Relaxed structures: Al0.1875Ga0.8125N/In0.25Al0.75N on Al0.1875Ga0.8125N(10−10)

Each layer is strained to the substrate's lattice, and an alloy is one quasirandom cell.

Bulk In0.25Al0.75N, strained in its (10-10) plane (12 Al, 4 In and 16 N atoms), relaxed in r2SCAN+rVV10:
32
Lattice="10.284 0 0 0 6.334 0 0 -3.167 5.5935" pbc="T T T"
N 5.768 1.477 0.829
N 0.572 1.71 0.845
Al 3.844 1.573 0.899
Al 8.993 1.588 0.906
N 0.631 4.623 0.865
Al 9.057 4.731 0.926
Al 3.791 4.76 0.925
N 5.659 4.879 0.995
N 3.321 0.016 1.74
Al 6.453 0 1.823
N 8.41 -0.012 1.842
Al 1.264 3.155 1.842
In 1.236 0.016 1.874
N 3.208 3.153 1.865
In 6.408 3.173 1.902
N 8.54 3.165 1.887
N 6.008 -0.112 3.635
In 3.881 -0.02 3.747
Al 8.98 -0.028 3.735
N 0.699 3.171 3.708
Al 9.089 3.173 3.722
Al 3.713 3.182 3.76
N 5.588 3.323 3.814
N 0.591 -0.018 3.871
Al 1.226 -1.588 4.686
Al 6.452 -1.604 4.659
N 8.376 -1.624 4.661
Al 1.219 1.576 4.681
In 6.472 1.641 4.681
N 8.591 1.596 4.665
N 3.122 1.684 4.745
N 3.098 -1.687 4.763

A superlattice of the two layers (30 Al, 26 Ga, 8 In and 64 N atoms), relaxed in r2SCAN:
128
Lattice="10.284 0 0 0 6.334 0 0 0 22.1519" pbc="T T T"
N 5.793 1.613 0.844
N 0.669 1.569 0.921
Ga 3.813 1.57 0.914
Ga 8.995 1.579 0.856
N 0.718 4.762 0.936
Ga 9.055 4.753 0.886
Ga 3.752 4.771 0.953
N 5.692 4.757 1.071
Al 1.261 0.011 1.832
Ga 6.399 0.037 1.848
Al 1.269 3.155 1.81
N 8.351 3.171 1.784
N 8.353 6.332 1.791
N 3.144 0.024 1.871
N 3.163 3.151 1.874
Ga 6.391 3.158 1.865
N 0.654 0.001 3.616
Ga 8.989 0.002 3.641
N 0.655 3.166 3.599
Ga 8.996 3.167 3.633
Ga 3.835 0.007 3.675
N 5.784 0.021 3.677
Al 3.822 3.164 3.656
N 5.72 3.156 3.678
Ga 1.277 1.586 4.563
N 3.226 1.623 4.567
Ga 6.409 1.597 4.596
N 8.365 1.589 4.573
Ga 1.279 4.748 4.559
N 3.231 4.715 4.557
Ga 6.402 4.746 4.569
N 8.36 4.747 4.568
N 0.688 1.577 6.429
Ga 3.821 1.583 6.419
N 5.773 1.588 6.416
Ga 9.012 1.582 6.414
N 5.775 4.749 6.402
N 0.687 4.755 6.426
Ga 3.823 4.752 6.414
Ga 9.009 4.751 6.411
Ga 6.412 0.001 7.312
N 8.365 0 7.343
Al 1.27 3.167 7.29
N 3.159 3.169 7.321
Ga 6.419 3.168 7.322
N 8.367 3.167 7.336
Al 1.278 6.333 7.315
N 3.173 6.333 7.368
N 0.669 0 9.108
N 5.725 0.005 9.109
N 0.664 3.163 9.06
Ga 3.84 3.166 9.141
Al 3.826 0 9.153
Ga 9.004 0 9.187
N 5.794 3.162 9.153
Ga 8.999 3.164 9.18
Ga 1.29 1.605 10.036
Ga 1.288 4.725 10.03
Ga 6.412 4.777 10.03
N 3.252 1.559 10.075
Ga 6.41 1.555 10.053
N 8.369 1.583 10.145
N 8.372 4.747 10.139
N 3.245 4.773 10.067
N 0.594 1.726 11.84
N 0.595 4.603 11.834
N 5.737 4.882 11.819
N 5.746 1.457 11.873
Al 3.858 1.59 11.866
Al 9.011 1.599 11.931
Al 3.856 4.743 11.853
Al 9.014 4.727 11.923
N 3.325 6.331 12.648
Al 1.279 3.167 12.824
N 3.226 3.168 12.824
In 6.42 3.194 12.835
In 1.238 6.33 12.825
Al 6.476 6.312 12.769
N 8.428 6.327 12.839
N 8.545 3.165 12.896
N 6.007 6.193 14.576
N 0.711 3.173 14.683
Al 3.734 3.184 14.717
Al 9.099 3.174 14.707
In 3.882 6.31 14.671
Al 8.999 6.305 14.71
N 5.607 3.318 14.759
N 0.612 6.315 14.837
Al 1.236 1.577 15.645
In 6.474 1.62 15.621
N 8.597 1.592 15.629
Al 6.463 4.722 15.619
N 8.388 4.713 15.629
N 3.14 1.679 15.69
N 3.114 4.65 15.714
Al 1.243 4.744 15.657
N 0.643 1.461 17.425
N 5.776 4.645 17.383
Al 3.854 4.738 17.445
N 0.587 4.871 17.41
Al 3.803 1.592 17.467
Al 9.064 1.563 17.469
N 5.674 1.704 17.542
Al 9.003 4.755 17.453
N 3.323 3.181 18.282
Al 6.461 3.166 18.368
N 8.422 3.155 18.379
Al 1.276 6.323 18.394
N 3.223 6.32 18.408
N 8.54 6.332 18.41
In 6.409 0.001 18.476
In 1.239 3.18 18.461
Al 9.088 0.009 20.228
N 6.006 3.064 20.178
N 0.693 0.005 20.251
Al 3.727 0.015 20.294
In 3.886 3.148 20.292
Al 8.98 3.142 20.256
N 5.598 0.147 20.408
N 0.589 3.15 20.48
N 8.37 1.542 21.129
N 8.581 4.771 21.135
Al 6.453 1.585 21.211
N 3.085 1.471 21.27
Al 1.223 1.552 21.257
Al 1.218 4.771 21.251
In 6.468 4.788 21.283
N 3.113 4.861 21.26
